Relaxed structures from a DFT study of interstitial H in amorphous Ga-Zn oxide (Ga:Zn = 2:1)

They can include metastable forms and reference structures, such as a clean host or a free molecule. Learned potentials proposed many of the starting structures, and made any amorphous part.

A periodic cell (Ga48HO96Zn24, charge -1), relaxed in r2SCAN:
169
Lattice="12.7882 0 0 0 12.7882 0 0 0 12.7882" pbc="T T T"
O 12.44 1.536 0.096
O 8.878 6.337 0.07
O 8.559 10.518 0.088
Ga 5.598 3.433 0.181
Ga 2.444 7.658 0.228
O 6.034 5.269 0.394
O 11.776 9.199 0.373
O 7.054 2.389 0.585
O 1.052 6.429 0.563
Zn 5.175 9.095 0.571
O 11.102 11.989 0.646
Zn 7.166 6.98 0.706
O 3.652 0.687 0.818
Ga 0.023 12.713 0.944
Ga 11.956 3.18 1.092
O 4.259 7.37 1.104
O 7.998 0.126 1.319
Zn 2.04 4.716 1.272
O 1.809 8.998 1.357
Ga 4.334 11.834 1.371
O 5.827 10.731 1.525
Ga 7.595 11.117 1.514
Zn 9.947 0.396 1.626
Ga 9.727 5.914 1.61
Zn 12.751 8.104 1.586
O 10.49 2.19 1.885
O 4.948 3.271 1.933
O 0.83 3.405 1.901
O 10.978 4.637 1.892
Ga 6.973 1.429 2.19
Ga 3.955 1.776 2.308
Zn 6.465 4.558 2.447
O 8.372 4.825 2.36
O 7.328 7.626 2.524
O 10.28 7.389 2.598
O 5.402 0.572 2.691
Ga 9.531 3.446 2.808
O 2.731 5.728 2.779
O 0.426 12.604 2.765
Ga 4.264 6.755 2.912
O 3.331 11.456 2.883
Zn 8.899 8.698 3.004
Zn 2.657 9.504 2.98
O 8.436 10.531 3.005
O 7.895 2.414 3.428
O 0.253 7.405 3.399
O 10.261 12.547 3.463
O 2.735 1.97 3.64
O 5.633 5.779 3.632
O 4.064 8.444 3.654
Zn 0.914 3.032 3.774
Ga 1.862 12.022 3.85
Ga 1.475 6.152 4.05
Ga 11.905 0.09 4.109
Ga 11.35 7.408 4.123
Ga 7.174 6.825 4.231
O 1.386 10.262 4.205
Ga 8.919 11.672 4.365
Zn 5.525 12.345 4.368
O 7.452 0.011 4.536
O 12.286 1.849 4.452
O 11.083 9.182 4.596
O 9.791 3.706 4.675
O 0.464 4.751 4.703
O 8.418 8.529 4.962
Ga 8.16 1.617 5.111
H 7.641 9.078 5.13
Ga 12.682 9.933 5.18
Ga 9.079 5.421 5.251
Ga 4.641 8.903 5.327
O 5.339 10.656 5.274
Ga 3.093 1.627 5.449
O 10.881 6.182 5.414
O 2.66 6.614 5.381
O 1.949 0.135 5.481
Ga 10.978 2.509 5.528
O 6.013 7.664 5.541
O 12.302 11.751 5.539
O 4.829 1.012 5.611
O 9.77 1.171 5.904
O 9.33 11.176 6.046
Zn 9.914 9.313 6.223
Zn 2.966 4.952 6.318
Ga 12.303 5.166 6.321
O 2.528 3.087 6.352
O 0.165 8.676 6.487
O 7.317 2.424 6.593
O 3.542 8.968 6.821
O 11.759 3.438 6.864
Zn 5.858 6.358 6.852
Zn 1.893 7.6 6.903
Ga 5.533 11.101 7.05
Ga 0.765 12.64 7.018
Ga 5.882 1.316 7.098
O 8.869 5.07 7.136
Ga 10.355 12.288 7.207
O 4.731 4.963 7.284
O 1.154 5.569 7.303
O 11.903 0.693 7.434
O 9.292 8.029 7.607
O 6.61 12.466 7.573
O 6.178 9.576 7.801
O 3.893 11.6 7.77
Ga 8.328 3.449 7.858
O 11.011 10.55 7.871
O 1.096 11.019 7.875
O 11.547 5.87 8.102
Ga 2.738 10.127 8.128
O 1.917 0.929 8.159
Zn 1.984 2.872 8.225
Ga 9.81 6.345 8.211
Ga 12.665 9.513 8.153
Ga 7.682 8.635 8.266
O 4.776 1.678 8.514
Ga 11.696 2.3 8.47
O 6.598 7.134 8.557
Zn 4.841 8.335 8.594
O 9.782 2.618 8.691
O 1.541 8.643 8.66
Ga 3.526 0.318 8.795
O 3.482 6.949 8.806
O 9.331 12.558 8.756
Ga 0.33 5.327 8.936
Ga 4.239 5.299 9.03
O 0.266 3.471 9.244
O 7.131 3.759 9.171
Zn 7.43 11.881 9.302
O 8.346 9.961 9.433
O 3.033 3.992 9.452
O 11.662 8.785 9.554
Ga 10.251 10.029 9.566
O 3.762 9.622 9.722
Ga 9.175 1.264 9.813
Zn 7.13 5.61 9.795
Zn 6.011 2.355 9.913
O 9.007 6.173 9.879
O 11.922 1.371 10.123
Ga 2.332 7.748 10.108
O 7.335 0.949 10.268
O 1.088 6.154 10.363
O 5.337 5.434 10.523
O 3.683 12.475 10.515
O 6.382 10.913 10.843
Ga 4.542 10.861 10.869
O 10.802 11.084 10.975
Ga 0.154 2.451 11.183
Ga 3.229 3.423 11.171
O 1.964 2.134 11.289
Zn 12.289 8.562 11.341
O 9.464 8.788 11.333
Zn 11.165 0.129 11.44
Ga 9.711 6.98 11.379
Ga 7.7 9.608 11.413
O 4.901 2.677 11.47
O 3.515 7.332 11.541
O 1.431 8.696 11.531
O 9.613 1.261 11.587
O 11.473 6.765 11.692
Ga 0.126 5.726 11.908
Zn 2.61 0.457 11.966
O 12.43 3.984 12.127
Zn 7.834 1.08 12.206
Ga 4.629 6.02 12.173
O 6.564 8.352 12.217
O 3.314 4.645 12.558
Zn 1.819 10.274 12.583
Ga 10.433 10.327 12.639
O 3.877 10.573 12.645
O 1.229 12.023 12.581

A periodic cell (Ga48HO96Zn24, charge -1), relaxed in HSE06:
169
Lattice="12.7882 0 0 0 12.7882 0 0 0 12.7882" pbc="T T T"
O 12.441 1.536 0.095
O 8.875 6.346 0.076
O 8.571 10.503 0.104
Ga 5.597 3.426 0.174
Ga 2.441 7.654 0.225
O 6.014 5.264 0.382
O 11.757 9.194 0.38
O 1.048 6.429 0.545
O 7.049 2.385 0.585
Zn 5.177 9.098 0.562
Zn 7.154 6.975 0.696
O 11.113 11.997 0.653
O 3.672 0.681 0.819
Ga 0.031 12.719 0.948
Ga 11.941 3.183 1.083
O 4.249 7.378 1.103
O 8.005 0.124 1.315
Zn 2.027 4.723 1.269
O 1.817 8.996 1.351
Ga 4.335 11.827 1.368
O 5.834 10.741 1.514
Ga 7.601 11.119 1.517
Zn 9.955 0.392 1.649
Ga 9.701 5.918 1.623
Zn 12.765 8.12 1.587
O 10.485 2.193 1.881
O 4.947 3.257 1.919
O 0.808 3.417 1.893
O 10.945 4.632 1.871
Ga 6.979 1.423 2.184
Ga 3.966 1.763 2.309
Zn 6.441 4.543 2.444
O 8.35 4.817 2.359
O 7.306 7.607 2.527
O 10.241 7.38 2.623
O 5.415 0.573 2.697
Ga 9.522 3.448 2.798
O 2.712 5.742 2.774
O 0.428 12.611 2.767
Ga 4.246 6.762 2.904
O 3.321 11.461 2.872
Zn 8.851 8.69 3.037
Zn 2.661 9.509 2.979
O 8.438 10.536 3.008
O 7.902 2.397 3.424
O 0.231 7.395 3.393
O 10.272 12.534 3.475
O 2.746 1.979 3.631
O 5.602 5.767 3.619
O 4.053 8.438 3.666
Zn 0.904 3.033 3.761
Ga 1.857 12.017 3.849
Ga 1.458 6.154 4.047
Ga 11.911 0.09 4.117
Ga 11.334 7.409 4.121
Ga 7.147 6.779 4.209
O 1.377 10.262 4.191
O 12.281 1.849 4.448
Ga 8.927 11.664 4.374
Zn 5.541 12.347 4.38
O 7.465 0.003 4.549
O 11.099 9.175 4.616
O 9.792 3.716 4.66
O 0.46 4.752 4.7
O 8.444 8.527 4.992
Ga 8.165 1.612 5.109
Ga 9.082 5.42 5.248
H 7.617 8.965 5.215
Ga 12.689 9.935 5.186
Ga 4.651 8.898 5.33
O 5.33 10.654 5.281
Ga 3.098 1.632 5.437
O 10.88 6.178 5.41
O 2.636 6.617 5.375
O 1.954 0.142 5.471
Ga 10.974 2.52 5.513
O 6.026 7.656 5.523
O 12.329 11.753 5.537
O 4.828 1.013 5.61
O 9.774 1.187 5.895
O 9.364 11.189 6.051
Zn 9.915 9.317 6.233
O 2.548 3.091 6.343
Zn 2.978 4.96 6.306
Ga 12.3 5.162 6.315
O 0.181 8.704 6.506
O 7.319 2.413 6.59
O 3.554 8.966 6.825
O 11.752 3.437 6.854
Zn 5.906 6.365 6.865
Zn 1.893 7.61 6.903
Ga 0.777 12.64 7.018
Ga 5.885 1.305 7.09
O 8.853 5.076 7.131
Ga 5.532 11.087 7.055
Ga 10.368 12.288 7.227
O 4.734 4.996 7.279
O 1.138 5.573 7.298
O 11.911 0.69 7.434
O 9.294 8.031 7.633
O 6.602 12.455 7.572
Ga 8.325 3.448 7.848
O 6.19 9.563 7.789
O 3.898 11.596 7.772
O 11.02 10.561 7.894
O 1.112 11.028 7.887
O 1.932 0.929 8.148
O 11.533 5.858 8.099
Ga 2.749 10.124 8.136
Zn 1.989 2.874 8.21
Ga 9.802 6.34 8.216
Ga 12.679 9.535 8.168
Ga 7.689 8.641 8.288
O 4.787 1.663 8.508
Ga 11.694 2.301 8.461
O 6.606 7.142 8.572
Zn 4.844 8.339 8.618
O 9.781 2.625 8.681
O 1.553 8.655 8.672
Ga 3.532 0.313 8.789
O 3.478 6.952 8.818
O 9.336 12.579 8.758
Ga 0.316 5.319 8.923
Ga 4.233 5.304 9.021
O 0.266 3.469 9.224
O 7.134 3.755 9.161
Zn 7.444 11.893 9.3
O 3.042 3.988 9.445
O 8.352 9.971 9.438
O 11.68 8.81 9.565
Ga 10.256 10.026 9.581
O 3.784 9.641 9.721
Ga 9.177 1.282 9.809
Zn 7.132 5.599 9.796
Zn 6.01 2.351 9.906
O 9.011 6.162 9.885
O 11.922 1.382 10.118
Ga 2.313 7.727 10.111
O 7.346 0.961 10.269
O 1.068 6.148 10.352
O 5.33 5.435 10.512
O 3.689 12.481 10.51
O 6.394 10.918 10.847
Ga 4.556 10.875 10.866
O 10.79 11.091 10.987
Ga 0.152 2.449 11.184
Ga 3.226 3.42 11.162
O 1.96 2.138 11.293
O 9.458 8.783 11.316
Zn 11.164 0.139 11.437
Ga 9.705 6.979 11.382
Zn 12.285 8.558 11.353
Ga 7.709 9.616 11.422
O 4.901 2.688 11.463
O 3.505 7.32 11.54
O 1.432 8.691 11.534
O 9.62 1.28 11.576
O 11.466 6.762 11.684
Ga 0.113 5.724 11.901
Zn 2.616 0.459 11.966
O 12.425 3.982 12.119
Zn 7.851 1.093 12.205
Ga 4.611 6.001 12.157
O 6.572 8.364 12.22
O 3.301 4.638 12.547
Zn 1.835 10.274 12.576
O 3.888 10.579 12.639
O 1.239 12.024 12.595
Ga 10.441 10.346 12.652

A periodic cell (Ga48O96Zn24), relaxed in r2SCAN:
168
Lattice="12.7882 0 0 0 12.7882 0 0 0 12.7882" pbc="T T T"
O 8.889 6.356 0.039
O 12.443 1.512 0.051
Ga 5.63 3.397 0.166
Ga 2.438 7.658 0.181
O 8.595 10.344 0.237
O 6.042 5.253 0.35
O 11.77 9.183 0.352
O 1.039 6.432 0.536
O 7.065 2.323 0.591
Zn 7.143 6.961 0.572
Zn 5.201 9.084 0.597
O 11.134 11.985 0.675
O 3.695 0.696 0.8
Ga 0.062 12.709 0.931
Ga 11.95 3.144 1.054
O 4.237 7.369 1.064
Zn 2.018 4.691 1.21
O 1.807 8.994 1.32
O 8.018 0.024 1.351
Ga 4.357 11.834 1.36
Zn 9.952 0.365 1.648
Ga 9.733 5.888 1.568
Zn 12.757 8.083 1.558
O 5.834 10.713 1.559
Ga 7.614 11.015 1.633
O 10.497 2.158 1.882
O 4.956 3.294 1.912
O 0.825 3.374 1.851
O 10.958 4.599 1.856
Ga 7.022 1.364 2.196
Ga 3.985 1.782 2.29
O 7.229 7.856 2.318
Zn 6.457 4.562 2.404
O 8.363 4.845 2.376
O 10.38 7.387 2.49
O 5.421 0.578 2.687
O 2.684 5.696 2.736
Ga 9.526 3.432 2.774
Ga 4.15 6.774 2.849
Zn 8.968 8.602 2.821
O 0.44 12.601 2.751
Zn 2.64 9.526 2.935
O 3.323 11.461 2.855
O 8.378 10.349 3.174
O 7.942 2.383 3.417
O 0.258 7.428 3.397
O 5.583 5.838 3.532
O 10.261 12.434 3.458
O 2.756 1.949 3.617
O 4.053 8.462 3.62
Zn 0.948 2.978 3.716
Ga 1.875 12.033 3.841
Ga 1.452 6.137 4.019
Ga 6.874 7.096 3.963
Ga 11.902 0.051 4.083
Ga 11.346 7.424 4.103
O 1.371 10.268 4.176
O 12.301 1.812 4.407
Ga 8.932 11.594 4.416
Zn 5.532 12.379 4.362
O 7.485 12.761 4.507
O 9.86 3.693 4.643
O 8.521 6.741 4.623
O 11.003 9.164 4.64
O 0.552 4.675 4.677
Ga 8.184 1.574 5.1
Ga 12.676 9.932 5.154
Ga 9.424 5.37 5.321
O 2.644 6.628 5.336
Ga 4.6 8.994 5.292
O 5.268 10.732 5.267
Ga 3.117 1.638 5.436
O 11.117 6.164 5.417
O 1.964 0.144 5.475
Ga 11.035 2.468 5.516
O 6.055 7.829 5.468
O 12.293 11.737 5.534
O 4.861 1.055 5.592
O 9.806 1.145 5.878
O 9.332 11.143 6.107
O 2.582 3.107 6.338
Zn 3.018 4.971 6.264
Ga 12.452 5.114 6.304
Zn 10.17 9.41 6.438
O 0.138 8.714 6.497
O 7.361 2.425 6.562
O 11.786 3.437 6.84
Zn 5.887 6.489 6.777
O 3.511 8.997 6.782
Zn 1.914 7.63 6.872
Ga 5.548 11.137 7.038
Ga 0.804 12.658 7.022
Ga 5.905 1.344 7.085
O 8.909 5.081 7.092
O 4.788 5.06 7.204
Ga 10.378 12.331 7.207
O 1.214 5.568 7.314
O 11.939 0.719 7.404
O 9.28 8.021 7.468
O 6.643 12.493 7.545
Ga 8.36 3.454 7.828
O 6.162 9.599 7.779
O 3.913 11.633 7.766
O 11.058 10.589 7.898
O 1.131 11.047 7.895
O 11.573 5.869 8.096
Ga 2.78 10.151 8.129
O 1.948 0.951 8.156
Zn 2.026 2.892 8.2
Ga 9.848 6.378 8.185
Ga 7.703 8.693 8.189
Ga 12.719 9.552 8.182
O 4.803 1.706 8.5
Ga 11.723 2.314 8.458
O 6.639 7.174 8.496
Zn 4.88 8.354 8.635
O 1.571 8.658 8.646
O 9.813 2.649 8.678
Ga 3.558 0.343 8.798
O 3.509 6.975 8.772
O 9.378 12.612 8.752
Ga 0.343 5.333 8.931
Ga 4.277 5.324 8.963
O 7.151 3.784 9.119
O 0.297 3.475 9.226
O 8.381 10.014 9.319
Zn 7.492 11.905 9.262
O 3.082 4.013 9.408
O 11.68 8.819 9.555
Ga 10.253 10.044 9.604
Zn 7.145 5.639 9.728
O 3.81 9.656 9.718
Ga 9.214 1.305 9.824
O 9.022 6.192 9.827
Zn 6.051 2.376 9.888
O 11.918 1.385 10.107
Ga 2.338 7.73 10.081
O 7.367 0.967 10.246
O 1.098 6.158 10.355
O 5.363 5.457 10.469
O 3.745 12.499 10.515
Ga 4.604 10.883 10.87
O 6.458 10.944 10.865
O 10.747 11.121 11.011
Ga 0.183 2.457 11.147
Ga 3.259 3.428 11.125
O 9.426 8.798 11.228
O 1.992 2.14 11.256
Ga 9.714 6.996 11.333
Zn 12.308 8.563 11.337
O 4.933 2.69 11.44
Ga 7.702 9.61 11.442
Zn 11.184 0.164 11.462
O 3.516 7.316 11.503
O 1.449 8.706 11.499
O 9.616 1.273 11.608
O 11.469 6.771 11.659
Ga 0.113 5.721 11.886
Zn 2.646 0.468 11.951
O 12.428 3.976 12.101
Ga 4.626 5.998 12.119
O 6.518 8.351 12.14
Zn 7.832 1.026 12.191
O 3.309 4.644 12.516
Zn 1.869 10.282 12.55
O 3.918 10.583 12.636
O 1.264 12.028 12.562
Ga 10.461 10.36 12.683
